Relaxed structures: Im-3m Mo(110) on Fm-3m CaO(100)

10 cells of Mo(110) on 6 of CaO(100), with [1-1-2] along [01-3]; the film is strained by +2.1% and −3.7% in the plane and +0.6% along its normal. The learned potential PET-MAD placed the film on the substrate, for up to three pairs of terminations. DFT then relaxed up to 6 Å on each side of the interface, with the rest of the substrate held and the rest of the film rigid, and the same atoms of each slab alone.

The interface (Ca48Mo60O48), relaxed in r2SCAN+rVV10:
156
Lattice="3.3892 6.7783 0 -6.7783 6.7783 0 0 0 44.8" pbc="T T F"
Ca -1.694 5.081 7.032
Ca 1.696 5.081 7.032
Ca -5.083 8.47 7.032
Ca -1.694 8.47 7.032
Ca 1.696 8.47 7.032
Ca -1.694 11.859 7.032
O -0.001 3.386 7.063
O -3.39 6.775 7.063
O -0.001 6.775 7.063
O 3.389 6.775 7.063
O -3.39 10.165 7.063
O -0.001 10.165 7.063
Ca -3.388 3.388 9.398
Ca 0.001 3.388 9.398
O -1.695 5.084 9.408
O 1.694 5.084 9.408
Ca -6.778 6.777 9.398
Ca -3.389 6.777 9.398
Ca 0.001 6.777 9.398
O -5.085 8.473 9.408
O -1.695 8.473 9.408
O 1.694 8.473 9.408
Ca -3.389 10.166 9.398
O -1.695 11.862 9.408
O 0 0 11.79
Ca -1.695 1.695 11.79
O -3.389 3.389 11.79
O 0 3.389 11.79
Ca -5.084 5.084 11.79
Ca -1.695 5.084 11.79
Ca 1.695 5.084 11.79
O -3.389 6.778 11.79
O 0 6.778 11.79
Ca -5.084 8.473 11.79
Ca -1.695 8.473 11.79
O -3.389 10.168 11.79
Ca 0 0 14.187
O -1.695 1.695 14.187
Ca -3.389 3.389 14.187
Ca 0 3.389 14.187
O -5.084 5.084 14.187
O -1.695 5.084 14.187
O 1.695 5.084 14.187
Ca -3.389 6.778 14.187
Ca 0 6.778 14.187
O -5.084 8.473 14.187
O -1.695 8.473 14.187
Ca -3.389 10.168 14.187
O 0 0 16.583
Ca -1.695 1.695 16.583
O -3.389 3.389 16.583
O 0 3.389 16.583
Ca -5.084 5.084 16.583
Ca -1.695 5.084 16.583
Ca 1.695 5.084 16.583
O -3.389 6.778 16.583
O 0 6.778 16.583
Ca -5.084 8.473 16.583
Ca -1.695 8.473 16.583
O -3.389 10.168 16.583
Ca 0 0 18.98
O -1.695 1.695 18.98
Ca -3.389 3.389 18.98
Ca 0 3.389 18.98
O -5.084 5.084 18.98
O -1.695 5.084 18.98
O 1.695 5.084 18.98
Ca -3.389 6.778 18.98
Ca 0 6.778 18.98
O -5.084 8.473 18.98
O -1.695 8.473 18.98
Ca -3.389 10.168 18.98
Ca -5.089 5.09 21.349
Ca -5.077 8.465 21.349
O -3.389 10.168 21.333
O -0.035 0.037 21.368
Ca -1.693 1.695 21.352
O -3.33 3.387 21.415
O -0.057 3.39 21.415
Ca -1.695 5.082 21.354
Ca 1.707 5.088 21.365
O -3.353 6.741 21.367
O 0.001 6.778 21.398
Ca -1.705 8.467 21.364
O 1.69 5.136 23.617
O -1.688 8.421 23.614
O -5.071 8.475 23.579
O -1.703 11.859 23.578
Ca 0.148 3.368 23.822
Ca 0 6.778 23.816
Ca -3.443 6.851 23.827
Ca -3.388 10.166 23.771
Ca -0.145 10.187 23.824
Ca -3.334 13.481 23.828
O -1.739 1.769 24.227
O -1.64 5.002 24.224
Mo -1.787 1.901 26.256
Mo -1.586 4.864 26.256
Mo 1.178 6.022 26.786
Mo -1.152 7.508 26.793
Mo 0.804 3.366 26.896
Mo -3.894 6.059 26.892
Mo -6.248 7.475 26.892
Mo -3.55 8.792 26.898
Mo -0.778 10.164 26.897
Mo -3.199 11.519 26.897
Mo -0.534 2.729 28.94
Mo -2.829 4.024 28.941
Mo -0.166 5.416 28.931
Mo -2.5 6.725 28.945
Mo 2.526 6.806 28.943
Mo 0.193 8.115 28.933
Mo -5.243 5.409 29
Mo -4.899 8.123 28.999
Mo -2.187 9.471 28.985
Mo -4.566 10.84 28.982
Mo -1.854 2.019 31.195
Mo 0.853 3.384 31.195
Mo -1.508 4.733 31.195
Mo -3.873 6.078 31.198
Mo 1.193 6.089 31.19
Mo -1.167 7.441 31.19
Mo -6.268 7.453 31.198
Mo -3.54 8.794 31.202
Mo -0.827 10.147 31.195
Mo -3.212 11.515 31.202
Mo -0.495 2.698 33.422
Mo -2.867 4.054 33.422
Mo -5.24 5.41 33.422
Mo -0.156 5.41 33.422
Mo -2.529 6.765 33.422
Mo 2.555 6.765 33.422
Mo -4.901 8.121 33.422
Mo 0.183 8.121 33.422
Mo -2.19 9.476 33.422
Mo -4.562 10.832 33.422
Mo -1.849 2.023 35.66
Mo 0.863 3.378 35.66
Mo -1.51 4.734 35.66
Mo -3.882 6.09 35.66
Mo 1.202 6.09 35.66
Mo -6.255 7.445 35.66
Mo -1.171 7.445 35.66
Mo -3.543 8.801 35.66
Mo -0.832 10.157 35.66
Mo -3.204 11.512 35.66
Mo -0.493 2.7 37.784
Mo -2.866 4.056 37.784
Mo -5.238 5.412 37.784
Mo -0.154 5.412 37.784
Mo -2.527 6.767 37.784
Mo 2.557 6.767 37.784
Mo -4.899 8.123 37.784
Mo 0.185 8.123 37.784
Mo -2.188 9.479 37.784
Mo -4.56 10.835 37.784

The strained slab of Im-3m Mo(110) alone (Mo60), relaxed in r2SCAN+rVV10:
60
Lattice="3.3892 6.7783 0 -6.7783 6.7783 0 0 0 24" pbc="T T F"
Mo -1.847 2.011 6.514
Mo 0.864 3.367 6.514
Mo -1.508 4.723 6.514
Mo -3.88 6.079 6.514
Mo 1.204 6.079 6.514
Mo -6.253 7.435 6.514
Mo -1.169 7.435 6.514
Mo -3.542 8.79 6.514
Mo -0.83 10.146 6.514
Mo -3.203 11.501 6.514
Mo -0.492 2.689 8.647
Mo -2.865 4.044 8.647
Mo -5.237 5.401 8.647
Mo -0.153 5.4 8.647
Mo -2.526 6.756 8.647
Mo 2.558 6.756 8.647
Mo -4.898 8.112 8.647
Mo 0.186 8.111 8.647
Mo -2.187 9.467 8.647
Mo -4.559 10.823 8.647
Mo -1.847 2.011 10.881
Mo 0.865 3.367 10.881
Mo -1.507 4.723 10.881
Mo -3.88 6.078 10.881
Mo 1.204 6.079 10.881
Mo -6.252 7.434 10.881
Mo -1.169 7.434 10.881
Mo -3.541 8.79 10.881
Mo -0.83 10.146 10.881
Mo -3.202 11.502 10.881
Mo -0.491 2.689 13.112
Mo -2.864 4.045 13.112
Mo -5.236 5.4 13.112
Mo -0.152 5.4 13.112
Mo -2.525 6.756 13.112
Mo 2.559 6.756 13.112
Mo -4.897 8.111 13.112
Mo 0.187 8.111 13.112
Mo -2.186 9.467 13.112
Mo -4.558 10.823 13.112
Mo -1.845 2.014 15.35
Mo 0.866 3.369 15.35
Mo -1.506 4.725 15.35
Mo -3.878 6.081 15.35
Mo 1.205 6.08 15.35
Mo -6.251 7.436 15.35
Mo -1.167 7.436 15.35
Mo -3.539 8.792 15.35
Mo -0.828 10.148 15.35
Mo -3.201 11.503 15.35
Mo -0.489 2.691 17.474
Mo -2.862 4.047 17.474
Mo -5.234 5.402 17.474
Mo -0.15 5.402 17.474
Mo -2.523 6.758 17.474
Mo 2.561 6.758 17.474
Mo -4.895 8.114 17.474
Mo 0.188 8.114 17.474
Mo -2.184 9.47 17.474
Mo -4.556 10.825 17.474
